Relaxed crystal structures

SbICl8 (Cm), relaxed in optB86b-vdW:
{"group": "Cm", "cell": {"a": 6.608, "b": 10.757, "c": 8.795, "beta": 92.34}, "sites": [["Sb", "2a", 0, 0, 0], ["I", "2a", 0.3262, 0, 0.3895], ["Cl", "4b", 0.86, 0.1629, 0.8515], ["Cl", "4b", 0.1599, 0.1642, 0.1806], ["Cl", "4b", 0.4671, 0.1666, 0.5401], ["Cl", "2a", 0.7283, 0, 0.1707], ["Cl", "2a", 0.3094, 0, 0.8748]]}

Sb(NH3)Cl5 (Cm), relaxed in optB86b-vdW:
{"group": "Cm", "cell": {"a": 12.457, "b": 8.416, "c": 4.433, "beta": 92.45}, "sites": [["Sb", "2a", 0, 0, 0.3], ["Cl", "2a", 0.1583, 0, 0.0144], ["Cl", "4b", 0.9105, 0.2038, 0.0116], ["Cl", "2a", 0.5416, 0, 0.5367], ["Cl", "2a", 0.3688, 0, 0.5516], ["N", "2a", 0.7232, 0, 0.4969], ["H", "4b", 0.7561, 0.1001, 0.5945], ["H", "2a", 0.7332, 0, 0.2693]]}

Sb(NH3)Cl5 (P1), relaxed in optB86b-vdW:
{"group": "P1", "cell": {"a": 8.046, "b": 6.352, "c": 4.344, "alpha": 67.22, "beta": 98.43, "gamma": 84.66}, "sites": [["Sb", "1a", 0, 0, 0], ["Cl", "1a", 0.8647, 0.2921, 0.167], ["Cl", "1a", 0.056, 0.6813, 0.559], ["Cl", "1a", 0.6981, 0.8983, 0.8931], ["Cl", "1a", 0.2957, 0.1033, 0.1986], ["Cl", "1a", 0.436, 0.441, 0.3588], ["N", "1a", 0.5432, 0.6251, 0.5136], ["H", "1a", 0.4527, 0.7562, 0.5095], ["H", "1a", 0.6152, 0.5256, 0.7552], ["H", "1a", 0.6217, 0.7065, 0.3431]]}

SbCl5·H2O (P1), relaxed in optB86b-vdW:
{"group": "P1", "cell": {"a": 8.696, "b": 6.18, "c": 4.079, "alpha": 75.02, "beta": 96.69, "gamma": 78.71}, "sites": [["Sb", "1a", 0, 0, 0], ["Cl", "1a", 0.906, 0.3101, 0.2625], ["Cl", "1a", 0.0996, 0.6933, 0.5576], ["Cl", "1a", 0.7439, 0.9197, 0.9142], ["Cl", "1a", 0.337, 0.1143, 0.0858], ["Cl", "1a", 0.4441, 0.3521, 0.2622], ["O", "1a", 0.5679, 0.5953, 0.4785], ["H", "1a", 0.4931, 0.7476, 0.3879], ["H", "1a", 0.6535, 0.6078, 0.3427]]}

SbCl5·H2O (P1), relaxed in r2SCAN+D4:
{"group": "P1", "cell": {"a": 8.627, "b": 6.182, "c": 4.381, "alpha": 71.55, "beta": 95.85, "gamma": 79.91}, "sites": [["Sb", "1a", 0, 0, 0], ["Cl", "1a", 0.9073, 0.3027, 0.2105], ["Cl", "1a", 0.0879, 0.6928, 0.5205], ["Cl", "1a", 0.7449, 0.9208, 0.9037], ["Cl", "1a", 0.3437, 0.13, 0.0807], ["Cl", "1a", 0.4484, 0.3551, 0.251], ["O", "1a", 0.5766, 0.5918, 0.4704], ["H", "1a", 0.4981, 0.7368, 0.4152], ["H", "1a", 0.6537, 0.633, 0.3283]]}

SbCl5·H2O (P1), relaxed in optB86b-vdW:
{"group": "P1", "cell": {"a": 4.044, "b": 5.932, "c": 9.086, "alpha": 105.99, "beta": 102.44, "gamma": 91.19}, "sites": [["Sb", "1a", 0, 0, 0], ["O", "1a", 0.5679, 0.4311, 0.5185], ["H", "1a", 0.3964, 0.2951, 0.4788], ["H", "1a", 0.5651, 0.4947, 0.6302], ["Cl", "1a", 0.0015, 0.977, 0.3513], ["Cl", "1a", 0.2703, 0.7141, 0.4282], ["Cl", "1a", 0.5096, 0.6849, 0.8791], ["Cl", "1a", 0.6469, 0.3041, 0.1252], ["Cl", "1a", 0.9341, 0.1218, 0.7684]]}

SbCl5·H2O (P1), relaxed in optB86b-vdW:
{"group": "P1", "cell": {"a": 7.855, "b": 4.169, "c": 6.988, "alpha": 90.38, "beta": 79.29, "gamma": 63.51}, "sites": [["Sb", "1a", 0.639, 0.883, 0.724], ["Cl", "1a", 0.6539, 0.5438, 0.3971], ["Cl", "1a", 0.2788, 0.6097, 0.3781], ["Cl", "1a", 1.0309, 0.5998, 0.327], ["Cl", "1a", -0.1066, 0.3321, -0.2091], ["Cl", "1a", 0.3666, 0.7654, -0.1383], ["O", "1a", 0.6227, 1.033, 0.0521], ["H", "1a", 0.5024, 1.2426, 0.1204], ["H", "1a", 0.6467, 0.8422, 0.1424]]}

SbCNCl6 (I4), relaxed in optB86b-vdW:
{"group": "I4", "cell": {"a": 7.626, "c": 10.56}, "sites": [["Sb", "2a", 0, 0, 0], ["Cl", "2a", 0, 0, 0.7759], ["Cl", "8c", 0.3013, 0.0723, 0.0217], ["N", "2a", 0, 0, 0.2182], ["C", "2a", 0, 0, 0.3282], ["Cl", "2a", 0, 0, 0.4797]]}

Sb(NH3)Cl5 (P1), relaxed in optB86b-vdW:
{"group": "P1", "cell": {"a": 4.55, "b": 6.068, "c": 8.724, "alpha": 79.21, "beta": 100.94, "gamma": 68.53}, "sites": [["Sb", "1a", 0, 0, 0], ["Cl", "1a", 0.5191, 0.2846, 0.0473], ["Cl", "1a", 0.7252, 0.7557, 0.8985], ["Cl", "1a", 0.0307, 0.6758, 0.3113], ["Cl", "1a", 0.8761, 0.2454, 0.7218], ["Cl", "1a", 0.3117, 0.1666, 0.4178], ["N", "1a", 0.5192, 0.8397, 0.5046], ["H", "1a", 0.5954, 0.8028, 0.6306], ["H", "1a", 0.7196, 0.7749, 0.4558], ["H", "1a", 0.3555, 0.7619, 0.4659]]}

SbCl5·H2O (P1), relaxed in optB86b-vdW:
{"group": "P1", "cell": {"a": 4.035, "b": 5.649, "c": 9.718, "alpha": 75.19, "beta": 107.73, "gamma": 86.61}, "sites": [["Sb", "1a", 0, 0, 0], ["Cl", "1a", 0.4903, 0.2011, 0.1321], ["Cl", "1a", 0.3373, 0.8158, 0.8676], ["Cl", "1a", -0.1215, 0.6683, 0.3293], ["Cl", "1a", 0.7749, 0.353, 0.7894], ["Cl", "1a", 0.187, 0.3201, 0.4358], ["O", "1a", 0.5674, 0.9312, 0.5574], ["H", "1a", 0.7874, 0.9897, 0.6024], ["H", "1a", 0.6097, 0.8704, 0.4774]]}

Sb(NH3)Cl5 (P1), relaxed in r2SCAN+D4:
{"group": "P1", "cell": {"a": 4.868, "b": 6.091, "c": 8.576, "alpha": 79.15, "beta": 101, "gamma": 66.62}, "sites": [["Sb", "1a", 0, 0, 0], ["Cl", "1a", 0.538, 0.2921, 0.0354], ["Cl", "1a", 0.7587, 0.7553, 0.903], ["Cl", "1a", 0.0641, 0.681, 0.323], ["Cl", "1a", 0.8955, 0.238, 0.7165], ["Cl", "1a", 0.3507, 0.1473, 0.4205], ["N", "1a", 0.5543, 0.8208, 0.5027], ["H", "1a", 0.6318, 0.7775, 0.63], ["H", "1a", 0.7423, 0.7587, 0.453], ["H", "1a", 0.4013, 0.7467, 0.4645]]}
